Relaxed structures: Fd-3m Si(111) on R-3m CaGa2As2(10-14)

6 cells of Si(111) on 2 of CaGa2As2(10-14), with [10-1] along [1-210]; the film is strained by +3.5% and −5.0% in the plane and +0.4% along its normal. The learned potential PET-MAD placed the film on the substrate, for up to three pairs of terminations. DFT then relaxed up to 6 Å on each side of the interface, with the rest of the substrate held and the rest of the film rigid, and the same atoms of each slab alone.

The interface (As32Ca16Ga32H6Si96), relaxed in r2SCAN+rVV10:
182
Lattice="3.9761 0 0 0 18.9646 0 0 0 61.44" pbc="T T F"
Ga 1.987 3.596 6.588
As 3.975 5.048 6.571
Ga 1.987 13.078 6.588
As 3.975 14.53 6.571
Ca 1.985 7.285 6.729
As 3.974 9.4 6.689
Ca 1.985 16.767 6.729
As 3.974 18.883 6.689
Ga 1.987 1.243 7.255
Ga 1.987 10.726 7.255
Ga 0.003 5.274 9.146
Ga 0.003 14.756 9.146
As 1.99 6.713 9.642
As 1.99 16.195 9.642
Ca 0 8.961 9.681
Ca 0 18.443 9.681
As 1.99 1.693 9.792
As 1.99 11.176 9.792
Ga 0.001 3.135 10.303
Ga 0.001 12.618 10.303
Ga 1.988 6.947 12.134
Ga 1.988 16.43 12.134
As 0 8.395 12.645
As 0 17.877 12.645
Ca 1.988 1.146 12.721
Ca 1.988 10.628 12.721
As 0 3.379 12.797
As 0 12.862 12.797
Ga 1.988 4.827 13.308
Ga 1.988 14.309 13.308
Ga 0 8.614 15.147
Ga 0 18.097 15.147
As 1.988 0.58 15.658
Ca 0 2.813 15.734
As 1.988 10.062 15.658
Ca 0 12.296 15.734
As 1.988 5.047 15.81
As 1.988 14.529 15.81
Ga 0 6.494 16.32
Ga 0 15.977 16.32
Ga 1.988 0.799 18.16
Ga 1.988 10.282 18.16
As 0 2.247 18.671
Ca 1.988 4.481 18.747
As 0 11.729 18.671
Ca 1.988 13.963 18.747
As 0 6.714 18.823
As 0 16.196 18.823
Ga 1.988 8.162 19.333
Ga 1.988 17.644 19.333
Ga 0 2.467 21.173
Ga 0 11.949 21.173
As 1.988 3.914 21.684
As 1.988 13.397 21.684
Ca 0 6.148 21.759
As 1.988 8.381 21.835
Ca 0 15.63 21.759
As 1.988 17.863 21.835
Ga 0 0.346 22.346
Ga 0 9.829 22.346
Ga 1.921 4.138 24.181
Ga 2.053 13.621 24.18
As 3.857 0.514 24.837
As 3.886 5.575 24.753
As 0.116 9.996 24.838
As 0.088 15.057 24.753
Ca 1.992 7.803 24.855
Ca 1.982 17.285 24.856
Ga 1.825 1.962 25.252
Ga 2.148 11.444 25.252
Ga 3.619 5.685 27.274
Ga 0.354 15.167 27.275
As 1.45 2.271 27.627
As 2.518 11.753 27.628
As 1.566 6.977 28.062
As 2.406 16.459 28.062
Ca 3.406 0.227 28.205
Ca 0.562 9.708 28.2
Ga 3.399 3.527 28.293
Ga 0.569 13.009 28.294
Si 1.199 6.707 30.479
Si 2.773 16.189 30.478
Si 1.138 0.377 30.568
Si 2.833 9.86 30.566
Si 3.154 3.539 30.664
Si 0.817 13.021 30.665
Si 3.136 7.706 31.328
Si 0.835 17.188 31.328
Si 3.126 1.353 31.399
Si 1.15 4.555 31.376
Si 0.845 10.834 31.398
Si 2.82 14.037 31.376
Si 3.02 1.342 33.746
Si 1.072 4.541 33.732
Si 3.051 7.651 33.696
Si 0.95 10.825 33.745
Si 2.898 14.024 33.731
Si 0.919 17.133 33.696
Si 1.031 2.357 34.509
Si 3.049 5.507 34.535
Si 1.044 8.651 34.508
Si 2.939 11.839 34.509
Si 0.92 14.989 34.535
Si 2.926 18.132 34.508
Si 0.991 2.335 36.871
Si 2.979 5.496 36.871
Si 0.991 8.656 36.871
Si 2.979 11.817 36.871
Si 0.991 14.978 36.871
Si 2.979 18.139 36.871
Si 0.992 0.174 37.669
Si 2.98 3.334 37.669
Si 0.992 6.495 37.669
Si 2.98 9.656 37.669
Si 0.992 12.817 37.669
Si 2.98 15.977 37.669
Si 0.991 0.228 40.02
Si 2.979 3.388 40.02
Si 0.991 6.549 40.02
Si 2.979 9.71 40.02
Si 0.991 12.871 40.02
Si 2.979 16.032 40.02
Si 2.98 1.227 40.818
Si 0.992 4.388 40.818
Si 2.98 7.549 40.818
Si 0.992 10.71 40.818
Si 2.98 13.87 40.818
Si 0.992 17.031 40.818
Si 2.979 1.281 43.169
Si 0.991 4.442 43.169
Si 2.979 7.603 43.169
Si 0.991 10.763 43.169
Si 2.979 13.924 43.169
Si 0.991 17.085 43.169
Si 0.992 2.281 43.967
Si 2.98 5.442 43.967
Si 0.992 8.602 43.967
Si 2.98 11.763 43.967
Si 0.992 14.924 43.967
Si 2.98 18.085 43.967
Si 0.991 2.335 46.318
Si 2.979 5.496 46.318
Si 0.991 8.656 46.318
Si 2.979 11.817 46.318
Si 0.991 14.978 46.318
Si 2.979 18.139 46.318
Si 0.992 0.174 47.116
Si 2.98 3.334 47.116
Si 0.992 6.495 47.116
Si 2.98 9.656 47.116
Si 0.992 12.817 47.116
Si 2.98 15.977 47.116
Si 0.99 0.144 49.461
Si 2.978 3.304 49.461
Si 0.99 6.465 49.461
Si 2.978 9.626 49.461
Si 0.99 12.787 49.461
Si 2.978 15.947 49.461
Si 2.978 1.134 50.253
Si 0.99 4.295 50.253
Si 2.978 7.456 50.253
Si 0.99 10.616 50.253
Si 2.978 13.777 50.253
Si 0.99 16.938 50.253
Si 2.971 1.135 52.6
Si 0.983 4.295 52.6
Si 2.971 7.456 52.6
Si 0.983 10.617 52.6
Si 2.971 13.777 52.6
Si 0.983 16.938 52.6
Si 0.984 2.124 53.366
Si 2.972 5.285 53.366
Si 0.984 8.446 53.366
Si 2.972 11.607 53.366
Si 0.984 14.767 53.366
Si 2.972 17.928 53.366
H 0.984 2.106 54.86
H 2.972 5.267 54.86
H 0.984 8.428 54.86
H 2.972 11.588 54.86
H 0.984 14.749 54.86
H 2.972 17.91 54.86

The strained slab of Fd-3m Si(111) alone (H6Si96), relaxed in r2SCAN+rVV10:
102
Lattice="3.9761 0 0 0 18.9646 0 0 0 38.4" pbc="T T F"
Si 0.985 0.383 7.137
Si 2.974 3.544 7.138
Si 0.985 6.707 7.138
Si 2.974 9.868 7.136
Si 0.985 13.028 7.136
Si 2.974 16.188 7.135
Si 2.973 1.367 7.775
Si 0.986 4.529 7.776
Si 2.973 7.691 7.775
Si 0.985 10.851 7.774
Si 2.973 14.011 7.774
Si 0.986 17.17 7.774
Si 2.976 1.248 10.149
Si 2.976 7.572 10.149
Si 0.988 10.733 10.148
Si 2.976 13.892 10.148
Si 0.988 17.052 10.148
Si 0.988 4.41 10.15
Si 0.988 2.242 10.933
Si 2.976 5.404 10.933
Si 0.988 8.565 10.933
Si 2.976 11.725 10.933
Si 0.988 14.885 10.933
Si 2.976 18.045 10.933
Si 0.986 2.239 13.293
Si 2.974 5.399 13.293
Si 0.986 8.56 13.293
Si 2.974 11.721 13.293
Si 0.986 14.882 13.293
Si 2.974 18.042 13.293
Si 0.986 0.077 14.091
Si 2.974 3.238 14.091
Si 0.986 6.399 14.091
Si 2.974 9.56 14.091
Si 0.986 12.72 14.091
Si 2.974 15.881 14.091
Si 0.986 0.131 16.442
Si 2.974 3.292 16.442
Si 0.986 6.453 16.442
Si 2.974 9.614 16.442
Si 0.986 12.774 16.442
Si 2.974 15.935 16.442
Si 2.974 1.131 17.24
Si 0.986 4.292 17.24
Si 2.974 7.452 17.24
Si 0.986 10.613 17.24
Si 2.974 13.774 17.24
Si 0.986 16.935 17.24
Si 2.974 1.185 19.591
Si 0.986 4.346 19.591
Si 2.974 7.506 19.591
Si 0.986 10.667 19.591
Si 2.974 13.828 19.591
Si 0.986 16.989 19.591
Si 0.986 2.185 20.389
Si 2.974 5.345 20.389
Si 0.986 8.506 20.389
Si 2.974 11.667 20.389
Si 0.986 14.828 20.389
Si 2.974 17.988 20.389
Si 0.986 2.239 22.74
Si 2.974 5.399 22.74
Si 0.986 8.56 22.74
Si 2.974 11.721 22.74
Si 0.986 14.882 22.74
Si 2.974 18.042 22.74
Si 0.986 0.077 23.538
Si 2.974 3.238 23.538
Si 0.986 6.399 23.538
Si 2.974 9.56 23.538
Si 0.986 12.72 23.538
Si 2.974 15.881 23.538
Si 0.984 0.047 25.884
Si 2.972 3.208 25.884
Si 0.984 6.369 25.884
Si 2.972 9.53 25.884
Si 0.984 12.69 25.884
Si 2.972 15.851 25.884
Si 2.973 1.038 26.675
Si 0.985 4.199 26.675
Si 2.973 7.359 26.675
Si 0.985 10.52 26.675
Si 2.973 13.681 26.675
Si 0.985 16.842 26.675
Si 2.966 1.038 29.022
Si 0.978 4.199 29.022
Si 2.966 7.36 29.022
Si 0.978 10.521 29.022
Si 2.966 13.681 29.022
Si 0.978 16.842 29.022
Si 0.979 2.028 29.788
Si 2.967 5.189 29.788
Si 0.979 8.35 29.788
Si 2.967 11.51 29.788
Si 0.979 14.671 29.788
Si 2.967 17.832 29.788
H 0.978 2.01 31.282
H 2.966 5.17 31.282
H 0.978 8.331 31.282
H 2.966 11.492 31.282
H 0.978 14.653 31.282
H 2.966 17.814 31.282
